Relaxed structures from a DFT study of these cases:
- butyltrihydroxysilane adsorbed on bare Cu(111)
- the reaction Si(nBu)(OH)3 → C4H11O3Si* + H* (by O-H scission; Si(nBu)(OH)3 = butyltrihydroxysilane) on bare Cu(111)
- the reaction Si(nBu)(OH)3 → Si(nBu)(OH)2* + OH* (Si(nBu)(OH)3 = butyltrihydroxysilane) on bare Cu(111)
- the reaction Si(nBu)(OH)3 → C4H11O3Si* + H* (by C-H scission; Si(nBu)(OH)3 = butyltrihydroxysilane) on bare Cu(111)

They can include metastable forms and reference structures, such as a clean host or a free molecule. Learned potentials proposed many of the starting structures, and made any amorphous part.

A molecule (C4H12O3Si), relaxed in r2SCAN+rVV10:
20
C4H12O3Si
Si -2.098 0.538 -0.438
C 2.838 -0.85 1.175
C 2 -0.415 -0.018
C 0.534 -0.197 0.34
C -0.32 0.243 -0.854
H 3.883 -1.002 0.901
H 2.808 -0.099 1.968
H 2.464 -1.786 1.595
H 2.065 -1.167 -0.813
H 2.406 0.51 -0.441
H 0.124 -1.121 0.76
H 0.466 0.553 1.135
H 0.089 1.164 -1.287
H -0.262 -0.513 -1.647
O -2.305 1.671 0.727
H -2.581 2.54 0.431
O -2.66 -0.892 0.122
H -3.506 -0.883 0.574
O -2.957 1.116 -1.716
H -2.986 0.589 -2.515

A slab (C4Cu64H12O3Si), relaxed in r2SCAN+rVV10 with the first 32 atoms held:
84
Lattice="10.07 0 0 -5.035 8.7209 0 0 0 27.5" pbc="T T F"
Cu 0 1.454 6
Cu 2.518 1.454 6
Cu 5.035 1.454 6
Cu 7.552 1.454 6
Cu -1.259 3.634 6
Cu 1.259 3.634 6
Cu 3.776 3.634 6
Cu 6.294 3.634 6
Cu -2.518 5.814 6
Cu 0 5.814 6
Cu 2.518 5.814 6
Cu 5.035 5.814 6
Cu -3.776 7.994 6
Cu -1.259 7.994 6
Cu 1.259 7.994 6
Cu 3.776 7.994 6
Cu 1.259 0.727 8.056
Cu 3.776 0.727 8.056
Cu 6.294 0.727 8.056
Cu 8.811 0.727 8.056
Cu 0 2.907 8.056
Cu 2.518 2.907 8.056
Cu 5.035 2.907 8.056
Cu 7.552 2.907 8.056
Cu -1.259 5.087 8.056
Cu 1.259 5.087 8.056
Cu 3.776 5.087 8.056
Cu 6.294 5.087 8.056
Cu -2.518 7.267 8.056
Cu 0 7.267 8.056
Cu 2.518 7.267 8.056
Cu 5.035 7.267 8.056
Cu 2.508 0.004 10.1
Cu 5.027 0.006 10.1
Cu 7.544 0.006 10.097
Cu 10.06 0.005 10.098
Cu 1.249 2.184 10.096
Cu 3.769 2.186 10.101
Cu 6.286 2.184 10.098
Cu 8.803 2.182 10.088
Cu -0.007 4.38 10.12
Cu 2.511 4.364 10.093
Cu 5.028 4.365 10.1
Cu 7.541 4.365 10.091
Cu -1.254 6.538 10.131
Cu 1.239 6.54 10.126
Cu 3.77 6.549 10.09
Cu 6.284 6.548 10.095
Cu -0.017 1.462 12.13
Cu 2.508 1.464 12.137
Cu 5.028 1.465 12.14
Cu 7.542 1.461 12.145
Cu -1.284 3.624 12.105
Cu 1.265 3.627 12.116
Cu 3.772 3.642 12.143
Cu 6.283 3.636 12.143
Cu -2.55 5.813 12.118
Cu 2.532 5.817 12.112
Cu 5.021 5.82 12.138
Cu -3.795 8.003 12.131
Cu -1.274 8.018 12.13
Cu 1.257 8.016 12.128
Cu 3.763 8 12.136
Cu -0.015 5.817 12.249
O 0.137 5.711 14.422
H -1.785 3.235 14.547
H 1.071 5.569 14.622
H -2.991 5.964 14.563
H -3.954 8.297 14.586
H 2.579 1.604 14.725
H -1.49 7.977 14.707
O -1.271 3.514 15.318
H 1.004 1.899 15.467
Si -0.938 5.095 15.546
C -2.426 6.187 15.484
C -3.4 8.539 15.51
C 1.92 1.31 15.553
C -2.137 7.689 15.552
H -3.091 5.888 16.303
H -4.064 8.253 16.333
H 2.426 1.59 16.482
H -1.564 7.923 16.457
O -0.126 5.168 16.962
H -0.166 4.387 17.517

A slab (C4Cu64H12O3Si), relaxed in r2SCAN+rVV10 with the first 32 atoms held:
84
Lattice="10.07 0 0 -5.035 8.7209 0 0 0 27.5" pbc="T T F"
Cu 0 1.454 6
Cu 2.518 1.454 6
Cu 5.035 1.454 6
Cu 7.552 1.454 6
Cu -1.259 3.634 6
Cu 1.259 3.634 6
Cu 3.776 3.634 6
Cu 6.294 3.634 6
Cu -2.518 5.814 6
Cu 0 5.814 6
Cu 2.518 5.814 6
Cu 5.035 5.814 6
Cu -3.776 7.994 6
Cu -1.259 7.994 6
Cu 1.259 7.994 6
Cu 3.776 7.994 6
Cu 1.259 0.727 8.056
Cu 3.776 0.727 8.056
Cu 6.294 0.727 8.056
Cu 8.811 0.727 8.056
Cu 0 2.907 8.056
Cu 2.518 2.907 8.056
Cu 5.035 2.907 8.056
Cu 7.552 2.907 8.056
Cu -1.259 5.087 8.056
Cu 1.259 5.087 8.056
Cu 3.776 5.087 8.056
Cu 6.294 5.087 8.056
Cu -2.518 7.267 8.056
Cu 0 7.267 8.056
Cu 2.518 7.267 8.056
Cu 5.035 7.267 8.056
Cu 2.509 0 10.087
Cu 5.026 0.005 10.096
Cu 7.546 0.007 10.102
Cu 10.062 0.003 10.094
Cu 1.248 2.195 10.11
Cu 3.77 2.197 10.114
Cu 6.289 2.185 10.097
Cu 8.801 2.185 10.094
Cu -0.002 4.361 10.114
Cu 2.509 4.357 10.136
Cu 5.019 4.362 10.115
Cu 7.545 4.367 10.087
Cu -1.269 6.543 10.094
Cu 1.249 6.546 10.095
Cu 3.77 6.547 10.096
Cu 6.289 6.544 10.093
Cu -0.026 1.448 12.123
Cu 2.504 1.436 12.1
Cu 5.038 1.449 12.127
Cu 7.543 1.46 12.15
Cu -1.285 3.637 12.129
Cu 6.302 3.639 12.124
Cu -2.529 5.817 12.137
Cu -0.018 5.83 12.126
Cu 5.036 5.837 12.122
Cu 2.505 5.851 12.115
Cu -3.789 7.999 12.134
Cu -1.272 7.995 12.129
Cu 1.249 8.004 12.139
Cu 3.767 8.005 12.144
Cu 1.232 3.639 12.197
Cu 3.779 3.64 12.2
O 3.75 3.786 14.452
O 1.253 3.576 14.558
H 2.31 0.801 14.653
H 0.414 3.118 14.687
H 4.672 3.747 14.727
H -1.191 7.599 14.704
H 4.807 1.148 14.838
H 1.31 7.876 14.908
Si 2.587 3.084 15.401
C 2.764 1.252 15.549
H 0.746 6.359 15.601
C -0.729 7.953 15.639
C 4.209 0.752 15.674
C 0.703 7.446 15.714
H 2.166 0.902 16.399
H -1.33 7.527 16.451
H 4.67 1.135 16.593
H 1.173 7.719 16.664
O 2.624 3.717 16.904
H 2.536 4.669 16.989

A slab (C4Cu64H12O3Si), relaxed in r2SCAN+rVV10 with the first 32 atoms held:
84
Lattice="10.07 0 0 -5.035 8.7209 0 0 0 27.5" pbc="T T F"
Cu 0 1.454 6
Cu 2.518 1.454 6
Cu 5.035 1.454 6
Cu 7.552 1.454 6
Cu -1.259 3.634 6
Cu 1.259 3.634 6
Cu 3.776 3.634 6
Cu 6.294 3.634 6
Cu -2.518 5.814 6
Cu 0 5.814 6
Cu 2.518 5.814 6
Cu 5.035 5.814 6
Cu -3.776 7.994 6
Cu -1.259 7.994 6
Cu 1.259 7.994 6
Cu 3.776 7.994 6
Cu 1.259 0.727 8.056
Cu 3.776 0.727 8.056
Cu 6.294 0.727 8.056
Cu 8.811 0.727 8.056
Cu 0 2.907 8.056
Cu 2.518 2.907 8.056
Cu 5.035 2.907 8.056
Cu 7.552 2.907 8.056
Cu -1.259 5.087 8.056
Cu 1.259 5.087 8.056
Cu 3.776 5.087 8.056
Cu 6.294 5.087 8.056
Cu -2.518 7.267 8.056
Cu 0 7.267 8.056
Cu 2.518 7.267 8.056
Cu 5.035 7.267 8.056
Cu 2.507 0.003 10.09
Cu 5.026 0.006 10.097
Cu 7.546 0.005 10.096
Cu 10.063 0.001 10.088
Cu 1.251 2.191 10.107
Cu 3.768 2.184 10.098
Cu 6.287 2.185 10.102
Cu 8.802 2.183 10.087
Cu 0 4.371 10.135
Cu 2.503 4.359 10.112
Cu 5.029 4.367 10.097
Cu 7.543 4.365 10.089
Cu -1.258 6.541 10.114
Cu 1.24 6.542 10.116
Cu 3.771 6.548 10.09
Cu 6.285 6.548 10.089
Cu -0.024 1.442 12.108
Cu 2.514 1.446 12.127
Cu 5.028 1.461 12.139
Cu 7.544 1.459 12.147
Cu -1.292 3.623 12.112
Cu 3.785 3.637 12.127
Cu 6.285 3.639 12.142
Cu -2.547 5.817 12.112
Cu 2.525 5.83 12.106
Cu 5.029 5.824 12.132
Cu -3.788 8 12.135
Cu -1.278 8.013 12.125
Cu 1.255 8.019 12.124
Cu 3.768 8.002 12.134
Cu 1.264 3.626 12.184
Cu -0.016 5.834 12.21
H 0.357 2.793 14.476
O -0.145 5.841 14.518
O 1.101 3.405 14.559
H 2.657 6.252 14.55
H -1.094 5.764 14.679
H 3.765 4.021 14.803
H 5.149 6.095 14.83
H 6.352 3.924 15.003
Si 0.869 4.836 15.353
C 2.516 5.655 15.467
C 3.718 4.723 15.649
C 5.036 5.483 15.738
C 6.238 4.563 15.886
H -2.905 5.128 16.015
H 2.47 6.39 16.28
H 3.594 4.102 16.545
H 4.993 6.189 16.575
H 6.135 3.91 16.757
O 0.086 4.566 16.766
H 0.382 3.842 17.319

A slab (C4Cu64H12O3Si), relaxed in r2SCAN+rVV10 with the first 32 atoms held:
84
Lattice="10.07 0 0 -5.035 8.7209 0 0 0 27.5" pbc="T T F"
Cu 0 1.454 6
Cu 2.518 1.454 6
Cu 5.035 1.454 6
Cu 7.552 1.454 6
Cu -1.259 3.634 6
Cu 1.259 3.634 6
Cu 3.776 3.634 6
Cu 6.294 3.634 6
Cu -2.518 5.814 6
Cu 0 5.814 6
Cu 2.518 5.814 6
Cu 5.035 5.814 6
Cu -3.776 7.994 6
Cu -1.259 7.994 6
Cu 1.259 7.994 6
Cu 3.776 7.994 6
Cu 1.259 0.727 8.056
Cu 3.776 0.727 8.056
Cu 6.294 0.727 8.056
Cu 8.811 0.727 8.056
Cu 0 2.907 8.056
Cu 2.518 2.907 8.056
Cu 5.035 2.907 8.056
Cu 7.552 2.907 8.056
Cu -1.259 5.087 8.056
Cu 1.259 5.087 8.056
Cu 3.776 5.087 8.056
Cu 6.294 5.087 8.056
Cu -2.518 7.267 8.056
Cu 0 7.267 8.056
Cu 2.518 7.267 8.056
Cu 5.035 7.267 8.056
Cu 2.505 0.005 10.09
Cu 5.027 0.007 10.093
Cu 7.547 0.004 10.095
Cu 10.064 0.003 10.099
Cu 1.25 2.182 10.094
Cu 3.769 2.186 10.101
Cu 6.284 2.186 10.101
Cu 8.803 2.185 10.099
Cu -0.008 4.38 10.129
Cu 2.512 4.363 10.091
Cu 5.027 4.365 10.098
Cu 7.543 4.366 10.1
Cu -1.256 6.538 10.124
Cu 1.238 6.54 10.119
Cu 3.772 6.547 10.088
Cu 6.286 6.546 10.097
Cu -0.008 1.452 12.13
Cu 2.51 1.457 12.136
Cu 5.021 1.463 12.143
Cu 7.539 1.459 12.136
Cu -1.28 3.628 12.128
Cu 1.266 3.625 12.116
Cu 3.771 3.642 12.142
Cu 6.279 3.64 12.14
Cu -2.545 5.819 12.129
Cu 2.53 5.815 12.104
Cu 5.024 5.82 12.145
Cu -3.785 7.998 12.137
Cu -1.279 8.023 12.112
Cu 1.252 8.021 12.115
Cu 3.767 7.994 12.132
Cu -0.006 5.818 12.244
O 0.024 6.001 14.426
H 1.347 3.17 14.543
H 3.13 5.574 14.549
H -0.189 1.169 14.574
H -0.313 6.884 14.625
H -1.143 3.461 14.743
H 7.377 1.453 14.784
O 2.63 5.875 15.321
C -0.653 1.518 15.513
C 0.89 3.54 15.477
Si 1.094 5.373 15.547
H 2.898 8.648 15.479
C 7.984 1.014 15.585
C -0.552 3.036 15.57
H -0.053 1.076 16.317
H 1.501 3.107 16.279
H 7.516 1.291 16.534
H -1.021 3.405 16.49
O 0.629 6.035 16.967
H 1.325 6.395 17.519

A slab (C4Cu64H12O3Si), relaxed in r2SCAN+rVV10 with the first 32 atoms held:
84
Lattice="10.07 0 0 -5.035 8.7209 0 0 0 27.5" pbc="T T F"
Cu 0 1.454 6
Cu 2.518 1.454 6
Cu 5.035 1.454 6
Cu 7.552 1.454 6
Cu -1.259 3.634 6
Cu 1.259 3.634 6
Cu 3.776 3.634 6
Cu 6.294 3.634 6
Cu -2.518 5.814 6
Cu 0 5.814 6
Cu 2.518 5.814 6
Cu 5.035 5.814 6
Cu -3.776 7.994 6
Cu -1.259 7.994 6
Cu 1.259 7.994 6
Cu 3.776 7.994 6
Cu 1.259 0.727 8.056
Cu 3.776 0.727 8.056
Cu 6.294 0.727 8.056
Cu 8.811 0.727 8.056
Cu 0 2.907 8.056
Cu 2.518 2.907 8.056
Cu 5.035 2.907 8.056
Cu 7.552 2.907 8.056
Cu -1.259 5.087 8.056
Cu 1.259 5.087 8.056
Cu 3.776 5.087 8.056
Cu 6.294 5.087 8.056
Cu -2.518 7.267 8.056
Cu 0 7.267 8.056
Cu 2.518 7.267 8.056
Cu 5.035 7.267 8.056
Cu 7.546 0.005 10.095
Cu 10.06 0.006 10.094
Cu 1.248 2.186 10.094
Cu 3.769 2.186 10.097
Cu 6.286 2.184 10.096
Cu 8.804 2.183 10.098
Cu -0.008 4.363 10.09
Cu 2.51 4.365 10.098
Cu 5.026 4.366 10.1
Cu 7.545 4.365 10.094
Cu 1.254 6.547 10.089
Cu 3.769 6.546 10.098
Cu 6.284 6.545 10.096
Cu -1.267 6.561 10.124
Cu -2.514 8.719 10.124
Cu -0.021 8.719 10.129
Cu -0.008 1.457 12.139
Cu 2.498 1.48 12.116
Cu 5.031 1.478 12.128
Cu 7.543 1.459 12.13
Cu -1.268 3.638 12.122
Cu 1.249 3.642 12.142
Cu 3.765 3.645 12.14
Cu 6.282 3.64 12.137
Cu -2.537 5.807 12.122
Cu 0.009 5.806 12.109
Cu 2.511 5.818 12.135
Cu 5.022 5.819 12.14
Cu -3.808 7.997 12.117
Cu 1.27 7.995 12.122
Cu 3.766 7.999 12.143
Cu -1.268 7.999 12.253
H 1.226 6.689 14.355
O -1.357 8.109 14.43
H -2.133 5.349 14.622
H 8.069 2.866 14.697
H -2.215 8.486 14.659
H 0.214 1.691 14.823
H 0.098 4.212 14.845
O 0.919 7.02 15.214
C -1.545 5.43 15.549
H 9.012 0.74 15.592
C -1.401 2.889 15.621
Si -0.669 7.065 15.557
C -0.492 1.671 15.664
C -0.633 4.204 15.668
H 7.948 2.856 16.446
H -2.277 5.436 16.365
H 0.095 1.645 16.586
H -0.042 4.257 16.589
O -0.84 7.718 17.04
H -0.265 8.453 17.266

A slab (C4Cu64H12O3Si), relaxed in r2SCAN+rVV10 with the first 32 atoms held:
84
Lattice="10.07 0 0 -5.035 8.7209 0 0 0 27.5" pbc="T T F"
Cu 0 1.454 6
Cu 2.518 1.454 6
Cu 5.035 1.454 6
Cu 7.552 1.454 6
Cu -1.259 3.634 6
Cu 1.259 3.634 6
Cu 3.776 3.634 6
Cu 6.294 3.634 6
Cu -2.518 5.814 6
Cu 0 5.814 6
Cu 2.518 5.814 6
Cu 5.035 5.814 6
Cu -3.776 7.994 6
Cu -1.259 7.994 6
Cu 1.259 7.994 6
Cu 3.776 7.994 6
Cu 1.259 0.727 8.056
Cu 3.776 0.727 8.056
Cu 6.294 0.727 8.056
Cu 8.811 0.727 8.056
Cu 0 2.907 8.056
Cu 2.518 2.907 8.056
Cu 5.035 2.907 8.056
Cu 7.552 2.907 8.056
Cu -1.259 5.087 8.056
Cu 1.259 5.087 8.056
Cu 3.776 5.087 8.056
Cu 6.294 5.087 8.056
Cu -2.518 7.267 8.056
Cu 0 7.267 8.056
Cu 2.518 7.267 8.056
Cu 5.035 7.267 8.056
Cu 2.508 0.006 10.097
Cu 7.535 0.001 10.113
Cu 10.065 0.006 10.091
Cu -1.262 2.187 10.093
Cu 1.251 2.181 10.093
Cu 3.765 2.182 10.089
Cu 6.284 2.186 10.096
Cu -0.008 4.359 10.085
Cu 2.508 4.377 10.115
Cu 5.028 4.365 10.098
Cu 7.545 4.365 10.101
Cu -1.272 6.548 10.086
Cu 3.759 6.539 10.121
Cu 6.286 6.546 10.098
Cu 1.262 6.552 10.137
Cu -0.002 8.72 10.118
Cu -0.011 1.459 12.143
Cu 2.506 1.459 12.138
Cu 5.017 1.476 12.127
Cu 7.552 1.482 12.114
Cu -1.27 3.64 12.147
Cu 1.237 3.621 12.117
Cu 3.774 3.623 12.12
Cu 6.286 3.641 12.143
Cu -2.527 5.818 12.147
Cu -0.041 5.802 12.088
Cu 5.043 5.815 12.13
Cu -3.787 8.001 12.14
Cu -1.289 7.992 12.129
Cu 3.788 8.016 12.112
Cu 2.515 5.807 12.212
Cu 1.236 8.016 12.204
O 2.442 5.73 14.473
H -0.606 5.866 14.492
O 1.348 8.085 14.471
H 2.098 8.685 14.575
H 2.491 4.786 14.664
O -0.138 6.035 15.325
Si 1.352 6.66 15.319
C 1.88 6.911 17.069
H 2.894 7.33 17.074
H 5.869 0.06 17.385
H 1.965 5.928 17.549
H -0.076 7.366 17.863
C 0.927 7.804 17.873
C 1.376 8.009 19.316
H 2.382 8.444 19.32
H 5.377 1.165 19.646
H 1.464 7.032 19.804
C 5.46 0.176 20.105
H -0.578 8.464 20.137
H 5.796 0.314 21.133

A slab (C4Cu64H12O3Si), relaxed in r2SCAN+rVV10 with the first 32 atoms held:
84
Lattice="10.07 0 0 -5.035 8.7209 0 0 0 27.5" pbc="T T F"
Cu 0 1.454 6
Cu 2.518 1.454 6
Cu 5.035 1.454 6
Cu 7.552 1.454 6
Cu -1.259 3.634 6
Cu 1.259 3.634 6
Cu 3.776 3.634 6
Cu 6.294 3.634 6
Cu -2.518 5.814 6
Cu 0 5.814 6
Cu 2.518 5.814 6
Cu 5.035 5.814 6
Cu -3.776 7.994 6
Cu -1.259 7.994 6
Cu 1.259 7.994 6
Cu 3.776 7.994 6
Cu 1.259 0.727 8.056
Cu 3.776 0.727 8.056
Cu 6.294 0.727 8.056
Cu 8.811 0.727 8.056
Cu 0 2.907 8.056
Cu 2.518 2.907 8.056
Cu 5.035 2.907 8.056
Cu 7.552 2.907 8.056
Cu -1.259 5.087 8.056
Cu 1.259 5.087 8.056
Cu 3.776 5.087 8.056
Cu 6.294 5.087 8.056
Cu -2.518 7.267 8.056
Cu 0 7.267 8.056
Cu 2.518 7.267 8.056
Cu 5.035 7.267 8.056
Cu 2.508 0.005 10.087
Cu 5.035 0.013 10.118
Cu 7.553 0.008 10.096
Cu 10.052 0 10.113
Cu 1.256 2.184 10.082
Cu 3.785 2.173 10.121
Cu 6.285 2.183 10.147
Cu 8.794 2.193 10.117
Cu -0.017 4.357 10.099
Cu 2.512 4.36 10.079
Cu 5.039 4.363 10.103
Cu 7.545 4.365 10.07
Cu -3.771 6.534 10.11
Cu -1.277 6.532 10.106
Cu 1.251 6.549 10.091
Cu 3.767 6.559 10.113
Cu 0.03 1.481 12.113
Cu 2.493 1.457 12.123
Cu 7.581 1.497 12.142
Cu 1.248 3.636 12.125
Cu 3.764 3.648 12.12
Cu 0.001 5.814 12.115
Cu 2.513 5.776 12.109
Cu 5.015 5.827 12.129
Cu 1.234 7.946 12.102
Cu -3.776 7.997 12.133
Cu -1.293 7.982 12.11
Cu 4.986 1.477 12.23
Cu -1.264 3.662 12.182
Cu 6.288 3.675 12.172
Cu -2.528 5.815 12.196
Cu 3.809 7.983 12.198
H 7.549 4.353 13.148
O 7.435 0.073 13.572
O 5.26 1.162 14.405
H 2.631 6.301 14.569
H 3.298 3.88 14.795
Si 6.574 0.255 14.934
H 4.774 1.722 15.018
H 0.186 6.981 14.963
H 0.912 4.602 15.068
C 2.146 6.284 15.559
C 1.018 7.326 15.593
H 7.881 1.843 15.828
C 2.802 3.846 15.775
C 1.667 4.862 15.823
H 2.429 2.829 15.927
O 7.364 1.08 16.1
H 2.929 6.556 16.275
H 3.555 4.058 16.539
H 0.615 7.421 16.607
H 1.163 4.816 16.795

A slab (C4Cu64H12O3Si), relaxed in r2SCAN+rVV10 with the first 32 atoms held:
84
Lattice="10.07 0 0 -5.035 8.7209 0 0 0 27.5" pbc="T T F"
Cu 0 1.454 6
Cu 2.518 1.454 6
Cu 5.035 1.454 6
Cu 7.552 1.454 6
Cu -1.259 3.634 6
Cu 1.259 3.634 6
Cu 3.776 3.634 6
Cu 6.294 3.634 6
Cu -2.518 5.814 6
Cu 0 5.814 6
Cu 2.518 5.814 6
Cu 5.035 5.814 6
Cu -3.776 7.994 6
Cu -1.259 7.994 6
Cu 1.259 7.994 6
Cu 3.776 7.994 6
Cu 1.259 0.727 8.056
Cu 3.776 0.727 8.056
Cu 6.294 0.727 8.056
Cu 8.811 0.727 8.056
Cu 0 2.907 8.056
Cu 2.518 2.907 8.056
Cu 5.035 2.907 8.056
Cu 7.552 2.907 8.056
Cu -1.259 5.087 8.056
Cu 1.259 5.087 8.056
Cu 3.776 5.087 8.056
Cu 6.294 5.087 8.056
Cu -2.518 7.267 8.056
Cu 0 7.267 8.056
Cu 2.518 7.267 8.056
Cu 5.035 7.267 8.056
Cu 2.511 0.005 10.09
Cu 5.042 0.007 10.116
Cu 7.542 0.008 10.116
Cu 10.066 0.003 10.088
Cu 1.253 2.19 10.083
Cu 3.783 2.172 10.12
Cu 6.289 2.185 10.142
Cu 8.794 2.189 10.126
Cu -0.008 4.363 10.08
Cu 2.51 4.366 10.078
Cu 5.041 4.356 10.12
Cu 7.53 4.353 10.09
Cu -3.769 6.537 10.106
Cu -1.263 6.538 10.086
Cu 3.771 6.544 10.084
Cu 1.25 6.56 10.127
Cu 0.02 1.457 12.114
Cu 2.48 1.455 12.132
Cu 1.251 3.64 12.112
Cu -1.266 3.687 12.148
Cu 3.737 3.654 12.121
Cu -0.008 5.809 12.135
Cu 2.526 5.802 12.121
Cu 5.02 5.835 12.125
Cu -3.776 7.99 12.14
Cu -1.305 7.981 12.101
Cu 3.813 7.978 12.111
Cu 4.93 1.493 12.183
Cu 7.64 1.488 12.172
Cu 6.262 3.669 12.211
Cu -2.506 5.802 12.159
Cu 1.258 7.903 12.204
O 6.287 0.762 13.437
H 0.85 4.258 14.309
Si -2.112 4.412 14.29
H 6.285 0.941 14.384
O 6.473 3.606 14.492
H -2.465 6.619 14.622
H 3.256 3.826 14.775
H -0.889 2.373 14.904
H 5.768 4.145 14.872
O -2.224 5.835 15.129
H 1.536 2.048 15.172
C -0.88 3.399 15.291
C 0.546 3.941 15.325
C 1.583 2.936 15.816
C 2.996 3.505 15.793
H 0.583 4.855 15.928
H 3.734 2.764 16.109
H -1.301 3.357 16.306
H 3.084 4.377 16.447
H 1.325 2.601 16.826

A slab (C4Cu64H12O3Si), relaxed in r2SCAN+rVV10 with the first 32 atoms held:
84
Lattice="10.07 0 0 -5.035 8.7209 0 0 0 27.5" pbc="T T F"
Cu 0 1.454 6
Cu 2.518 1.454 6
Cu 5.035 1.454 6
Cu 7.552 1.454 6
Cu -1.259 3.634 6
Cu 1.259 3.634 6
Cu 3.776 3.634 6
Cu 6.294 3.634 6
Cu -2.518 5.814 6
Cu 0 5.814 6
Cu 2.518 5.814 6
Cu 5.035 5.814 6
Cu -3.776 7.994 6
Cu -1.259 7.994 6
Cu 1.259 7.994 6
Cu 3.776 7.994 6
Cu 1.259 0.727 8.056
Cu 3.776 0.727 8.056
Cu 6.294 0.727 8.056
Cu 8.811 0.727 8.056
Cu 0 2.907 8.056
Cu 2.518 2.907 8.056
Cu 5.035 2.907 8.056
Cu 7.552 2.907 8.056
Cu -1.259 5.087 8.056
Cu 1.259 5.087 8.056
Cu 3.776 5.087 8.056
Cu 6.294 5.087 8.056
Cu -2.518 7.267 8.056
Cu 0 7.267 8.056
Cu 2.518 7.267 8.056
Cu 5.035 7.267 8.056
Cu 0.002 0.005 10.054
Cu 2.501 0.001 10.103
Cu 5.022 0.003 10.081
Cu -1.256 2.18 10.119
Cu 1.246 2.196 10.133
Cu 3.766 2.184 10.09
Cu 6.28 2.18 10.091
Cu -0.011 4.366 10.109
Cu 2.498 4.376 10.133
Cu 5.023 4.366 10.08
Cu 7.548 4.365 10.094
Cu -1.237 6.528 10.13
Cu 1.247 6.525 10.144
Cu 3.759 6.549 10.118
Cu -3.783 6.562 10.092
Cu 2.521 8.718 10.094
Cu 2.532 1.465 12.129
Cu 5.018 1.452 12.139
Cu 7.512 1.459 12.119
Cu -1.303 3.626 12.123
Cu 3.78 3.626 12.118
Cu 6.266 3.633 12.114
Cu -2.549 5.841 12.106
Cu 5.055 5.797 12.101
Cu -1.266 7.996 12.12
Cu 1.236 8.026 12.093
Cu 3.789 8.036 12.135
Cu -0.006 1.431 12.166
Cu 1.227 3.635 12.186
Cu 2.563 5.856 12.203
Cu -3.782 8.004 12.184
Cu -0.019 5.775 12.286
H 5.021 8.697 13.138
H -1.777 3.757 14.008
C 0.288 4.625 14.039
H 1.107 3.861 14.105
O 2.578 6.067 14.36
H 0.034 7.854 14.388
C -0.951 4.003 14.721
H 3.21 6.707 14.706
H -0.076 2.055 14.831
H 7.541 1.724 15.097
Si 1.062 5.954 15.055
O 0.312 7.397 15.196
H -1.435 4.741 15.376
C -0.648 2.723 15.491
C 8.16 2.011 15.955
H 0.007 2.961 16.335
H 8.394 1.102 16.512
H 7.552 2.651 16.598
O 1.261 5.486 16.611
H 0.91 6.086 17.272
